Relaxed structures: AlAs0.375Sb0.625/Hg0.4375Zn0.5625Se0.3125Te0.6875 on ZnTe(110)

Each layer is strained to the substrate's lattice, and an alloy is one quasirandom cell.

Bulk Hg0.4375Zn0.5625Se0.3125Te0.6875, strained in its (110) plane (7 Hg, 5 Se, 11 Te and 9 Zn atoms), relaxed in r2SCAN+rVV10:
32
Lattice="8.6083 0 0 0 12.174 0 0 0 8.7726" pbc="T T T"
Zn 4.333 12.149 1.044
Te 6.323 4.378 1.088
Hg 8.559 6.022 1.125
Se 2.309 10.792 1.099
Te 2.284 4.531 1.221
Zn 4.351 6.128 1.248
Se 6.279 10.66 1.221
Hg 8.559 12.108 1.157
Zn 6.281 9.204 3.201
Te 4.296 1.426 3.277
Zn 2.212 2.98 3.297
Zn 6.402 2.974 3.308
Se 4.427 7.571 3.278
Te 8.504 7.813 3.27
Hg 2.291 9.25 3.295
Te 0.016 1.572 3.408
Zn 4.354 6.169 5.33
Te 6.413 10.744 5.348
Te 2.275 4.579 5.352
Te 6.3 4.415 5.497
Hg 8.529 6.077 5.468
Se 2.223 10.876 5.468
Zn 0.085 12.098 5.452
Zn 4.267 0.084 5.558
Te 8.517 1.45 7.582
Hg 2.299 9.335 7.645
Se 4.392 1.312 7.705
Zn 6.287 2.87 7.662
Hg 2.264 2.998 7.662
Te 4.304 7.405 7.683
Te 0.042 7.713 7.703
Hg 6.365 9.273 7.71

A superlattice of the two layers (32 Al, 12 As, 14 Hg, 20 Sb, 10 Se, 22 Te and 18 Zn atoms), relaxed in r2SCAN:
128
Lattice="8.6083 0 0 0 12.174 0 0 0 34.2837" pbc="T T T"
Sb 6.446 4.468 1.03
Al 4.229 5.978 1.021
Al 4.323 0.305 1.123
Al 0.079 5.957 1.081
Al 8.598 0.245 1.222
Sb 2.177 10.945 1.242
Sb 6.44 10.897 1.218
As 2.167 4.621 1.271
Sb 4.275 7.645 3.1
Sb 0.032 7.651 3.13
As 0.033 1.722 3.218
As 4.28 1.717 3.185
Al 6.452 9.158 3.196
Al 2.164 3.127 3.262
Al 6.453 3.055 3.288
Al 2.162 9.269 3.295
Al 0.117 0.113 5.134
Al 4.194 0.111 5.113
As 6.459 4.638 5.214
Al 0.007 5.999 5.21
Al 4.303 5.996 5.197
As 2.156 10.812 5.233
As 2.156 4.637 5.26
Sb 6.459 10.813 5.253
Al 6.457 3.194 7.218
Al 2.159 9.333 7.243
Sb 0.038 1.685 7.289
Sb 4.275 1.676 7.281
Sb 0.042 7.676 7.288
Sb 4.27 7.668 7.292
Al 2.16 3.291 7.351
Al 6.458 9.216 7.379
Al 0.133 6.078 9.415
Al 4.184 6.087 9.447
Al 0.007 0.233 9.522
Al 4.306 0.236 9.531
As 2.16 4.613 9.467
Sb 6.461 4.63 9.464
Sb 2.158 10.822 9.484
Sb 6.46 10.818 9.513
As 0.038 1.703 11.521
As 4.277 1.717 11.53
Al 2.157 3.14 11.521
Sb 0.053 7.642 11.532
Al 6.462 3.048 11.636
Sb 4.268 7.655 11.58
Al 6.468 9.146 11.578
Al 2.157 9.281 11.667
Al 0.116 0.105 13.434
Al 4.204 0.134 13.448
As 2.168 4.614 13.571
As 6.451 4.616 13.607
Al 0.008 5.982 13.596
Al 4.306 5.994 13.647
As 2.175 10.838 13.595
Sb 6.449 10.834 13.62
Sb 0.02 1.712 15.524
Sb 0.019 7.824 15.524
Al 6.397 3.138 15.588
Al 2.231 3.161 15.588
Al 2.223 9.327 15.611
Sb 4.303 1.526 15.689
Sb 4.283 7.627 15.768
Al 6.391 9.234 15.758
Hg 8.564 0.019 17.625
Hg 0.011 6.221 17.682
Se 2.263 10.593 17.689
Zn 4.311 12.018 17.705
Se 6.326 10.505 17.846
Te 2.261 4.512 17.87
Te 6.378 4.469 17.893
Zn 4.327 6.199 17.956
Zn 2.204 2.855 19.912
Zn 6.291 9.091 19.916
Te 4.282 1.268 19.969
Zn 6.4 2.817 19.976
Hg 2.242 9.116 20.014
Te 0.017 1.42 20.069
Se 4.409 7.5 20.066
Te 8.484 7.678 20.069
Te 2.285 4.427 22.011
Te 6.41 10.654 22.046
Zn 4.343 6.05 22.081
Te 6.276 4.266 22.182
Hg 8.529 5.885 22.242
Se 2.211 10.779 22.164
Zn 0.079 12.017 22.159
Zn 4.256 12.154 22.295
Te 8.514 1.343 24.305
Hg 2.269 9.224 24.334
Se 4.383 1.204 24.436
Zn 6.283 2.756 24.37
Hg 2.259 2.9 24.364
Te 4.287 7.296 24.406
Te 0.041 7.557 24.448
Hg 6.378 9.136 24.383
Zn 4.332 12.025 26.543
Te 6.318 4.25 26.579
Se 2.3 10.673 26.572
Te 2.282 4.386 26.736
Hg 8.561 5.895 26.683
Zn 4.344 6.003 26.729
Se 6.285 10.54 26.675
Hg 8.559 12.011 26.666
Se 4.423 7.475 28.733
Zn 6.278 9.12 28.672
Te 4.296 1.255 28.81
Zn 2.219 2.813 28.817
Zn 6.389 2.818 28.787
Te 8.493 7.706 28.805
Hg 2.279 9.153 28.78
Te 0.008 1.433 28.947
Zn 4.34 6.053 30.758
Te 6.28 4.294 30.949
Te 2.295 4.424 30.868
Hg 8.542 5.89 30.94
Te 6.423 10.587 30.878
Se 2.206 10.715 31.005
Zn 0.086 11.964 31.007
Zn 4.257 12.083 31.119
Te 8.551 1.421 33.136
Te 4.273 7.385 33.052
Se 4.343 1.382 33.206
Zn 6.329 2.896 33.222
Te 0.057 7.476 33.239
Hg 2.197 3.194 33.414
Hg 6.429 9.234 33.371
Hg 2.22 9.345 33.356
